Relaxed structures: Pd2AsTe

Films of Pd2AsTe with (11-20) faces were cut to different thicknesses. Each has the bulk's composition, and bare surfaces. The in-plane lattice was held at the bulk's, and all atoms relaxed.

Pd2AsTe (P-6m2), relaxed in r2SCAN+SOC:
{"group": "P-6m2", "cell": {"a": 3.978, "c": 5.741}, "sites": [["As", "1a", 0, 0, 0], ["Pd", "2i", "2/3", "1/3", 0.2352], ["Te", "1d", "1/3", "2/3", 0.5]]}

The (11-20) surface of Pd2AsTe (P-6m2), 4.0 Å film, relaxed in r2SCAN:
8
Lattice="5.7336 0 0 0 6.8931 0 0 0 14.9837" pbc="T T F"
Te 2.867 5.17 6.054
As 0 1.723 6.477
Pd 1.409 0 7.492
Pd 4.325 0 7.492
Pd 1.409 3.447 7.492
Pd 4.325 3.447 7.492
As 0 5.17 8.506
Te 2.867 1.723 8.929

The (11-20) surface of Pd2AsTe (P-6m2), 4.0 Å film, relaxed in PBEsol:
8
Lattice="5.6102 0 0 0 6.8717 0 0 0 14.9837" pbc="T T F"
Te 2.805 5.154 6.042
As 0 1.718 6.466
Pd 1.391 0 7.492
Pd 4.219 0 7.492
Pd 1.391 3.436 7.492
Pd 4.219 3.436 7.492
As 0 5.154 8.517
Te 2.805 1.718 8.941

The (11-20) surface of Pd2AsTe (P-6m2), 4.0 Å film, relaxed in r2SCAN+SOC:
8
Lattice="5.7408 0 0 0 6.891 0 0 0 14.9837" pbc="T T F"
Te 2.87 5.168 6.044
As 0 1.723 6.481
Pd 1.412 0 7.492
Pd 4.329 0 7.492
Pd 1.412 3.445 7.492
Pd 4.329 3.445 7.492
As 0 5.168 8.503
Te 2.87 1.723 8.94

The (11-20) surface of Pd2AsTe (P-6m2), 6.0 Å film, relaxed in r2SCAN:
12
Lattice="5.7336 0 0 0 6.8931 0 0 0 16.9674" pbc="T T F"
Te 2.867 5.675 6.359
As 0 1.327 6.673
Pd 1.367 3.453 6.823
Pd 4.366 3.453 6.823
Te 2.867 2.099 8.484
As 0 4.669 8.484
Pd 1.353 6.833 8.484
Pd 4.381 6.833 8.484
Pd 1.367 3.453 10.145
Pd 4.366 3.453 10.145
As 0 1.327 10.295
Te 2.867 5.675 10.608

The (11-20) surface of Pd2AsTe (P-6m2), 6.0 Å film, relaxed in PBEsol:
12
Lattice="5.6102 0 0 0 6.8717 0 0 0 16.9674" pbc="T T F"
Te 2.805 5.676 6.374
As 0 1.315 6.678
Pd 1.352 3.447 6.809
Pd 4.258 3.447 6.809
Te 2.805 2.094 8.484
As 0 4.65 8.484
Pd 1.339 6.793 8.484
Pd 4.272 6.793 8.484
Pd 1.352 3.447 10.159
Pd 4.258 3.447 10.159
As 0 1.315 10.289
Te 2.805 5.676 10.594

The (11-20) surface of Pd2AsTe (P-6m2), 6.0 Å film, relaxed in r2SCAN+SOC:
12
Lattice="5.7408 0 0 0 6.891 0 0 0 16.9674" pbc="T T F"
Te 2.87 5.673 6.357
As 0 1.329 6.675
Pd 1.368 3.451 6.825
Pd 4.373 3.451 6.825
Te 2.87 2.096 8.484
As 0 4.669 8.484
Pd 1.353 6.832 8.484
Pd 4.388 6.832 8.484
Pd 1.368 3.451 10.143
Pd 4.373 3.451 10.143
As 0 1.329 10.293
Te 2.87 5.673 10.611

The (11-20) surface of Pd2AsTe (P-6m2), 7.9 Å film, relaxed in r2SCAN:
16
Lattice="5.7336 0 0 0 6.8931 0 0 0 18.951" pbc="T T F"
Te 2.867 5.661 6.27
As 0 1.45 6.643
Pd 1.393 3.468 6.957
Pd 4.341 3.468 6.957
Pd 1.348 6.838 8.266
Pd 4.385 6.838 8.266
Te 2.867 2.125 8.665
As 0 4.617 8.653
As 0 1.171 10.298
Te 2.867 5.572 10.286
Pd 1.348 3.392 10.685
Pd 4.385 3.392 10.685
Pd 1.393 0.021 11.995
Pd 4.341 0.021 11.995
As 0 4.896 12.308
Te 2.867 2.215 12.681

The (11-20) surface of Pd2AsTe (P-6m2), 7.9 Å film, relaxed in PBEsol:
16
Lattice="5.6102 0 0 0 6.8717 0 0 0 18.951" pbc="T T F"
Te 2.805 5.64 6.253
As 0 1.457 6.658
Pd 1.378 3.473 6.977
Pd 4.233 3.473 6.977
Pd 1.336 6.797 8.233
Pd 4.274 6.797 8.233
Te 2.805 2.118 8.7
As 0 4.604 8.697
As 0 1.168 10.254
Te 2.805 5.554 10.251
Pd 1.336 3.361 10.718
Pd 4.274 3.361 10.718
Pd 1.378 0.038 11.974
Pd 4.233 0.038 11.974
As 0 4.893 12.293
Te 2.805 2.205 12.698

The (11-20) surface of Pd2AsTe (P-6m2), 7.9 Å film, relaxed in r2SCAN+SOC:
16
Lattice="5.7408 0 0 0 6.891 0 0 0 18.951" pbc="T T F"
Te 2.87 5.66 6.272
As 0 1.447 6.643
Pd 1.392 3.466 6.956
Pd 4.349 3.466 6.956
Pd 1.348 6.837 8.271
Pd 4.393 6.837 8.271
Te 2.87 2.126 8.664
As 0 4.617 8.651
As 0 1.171 10.3
Te 2.87 5.572 10.287
Pd 1.348 3.391 10.681
Pd 4.393 3.391 10.681
Pd 1.392 0.02 11.995
Pd 4.349 0.02 11.995
As 0 4.893 12.308
Te 2.87 2.214 12.679

The (11-20) surface of Pd2AsTe (P-6m2), 9.9 Å film, relaxed in r2SCAN:
20
Lattice="5.7336 0 0 0 6.8931 0 0 0 20.9347" pbc="T T F"
Te 2.867 5.697 6.35
As 0 1.38 6.693
Pd 1.374 3.484 6.884
Pd 4.359 3.484 6.884
Pd 1.358 6.833 8.44
Pd 4.376 6.833 8.44
Te 2.867 2.164 8.557
As 0 4.639 8.577
As 0 1.084 10.467
Pd 1.361 3.442 10.467
Pd 4.373 3.442 10.467
Te 2.867 5.724 10.467
Te 2.867 2.164 12.377
As 0 4.639 12.357
Pd 1.358 6.833 12.495
Pd 4.376 6.833 12.495
Pd 1.374 3.484 14.051
Pd 4.359 3.484 14.051
As 0 1.38 14.242
Te 2.867 5.697 14.585

The (11-20) surface of Pd2AsTe (P-6m2), 9.9 Å film, relaxed in PBEsol:
20
Lattice="5.6102 0 0 0 6.8717 0 0 0 20.9347" pbc="T T F"
Te 2.805 5.699 6.36
As 0 1.375 6.703
Pd 1.36 3.484 6.877
Pd 4.25 3.484 6.877
Pd 1.342 6.802 8.441
Pd 4.268 6.802 8.441
Te 2.805 2.156 8.565
As 0 4.621 8.59
As 0 1.077 10.467
Pd 1.345 3.417 10.467
Pd 4.265 3.417 10.467
Te 2.805 5.705 10.467
As 0 4.621 12.344
Te 2.805 2.156 12.37
Pd 1.342 6.802 12.494
Pd 4.268 6.802 12.494
Pd 1.36 3.484 14.058
Pd 4.25 3.484 14.058
As 0 1.375 14.232
Te 2.805 5.699 14.574

The (11-20) surface of Pd2AsTe (P-6m2), 9.9 Å film, relaxed in r2SCAN+SOC:
20
Lattice="5.7408 0 0 0 6.891 0 0 0 20.9347" pbc="T T F"
Te 2.87 5.696 6.346
As 0 1.381 6.695
Pd 1.374 3.483 6.883
Pd 4.367 3.483 6.883
Pd 1.358 6.832 8.44
Pd 4.383 6.832 8.44
Te 2.87 2.163 8.556
As 0 4.638 8.576
As 0 1.082 10.467
Pd 1.36 3.438 10.467
Pd 4.381 3.438 10.467
Te 2.87 5.717 10.467
Te 2.87 2.163 12.379
As 0 4.638 12.358
Pd 1.358 6.832 12.494
Pd 4.383 6.832 12.494
Pd 1.374 3.483 14.052
Pd 4.367 3.483 14.052
As 0 1.381 14.24
Te 2.87 5.696 14.589
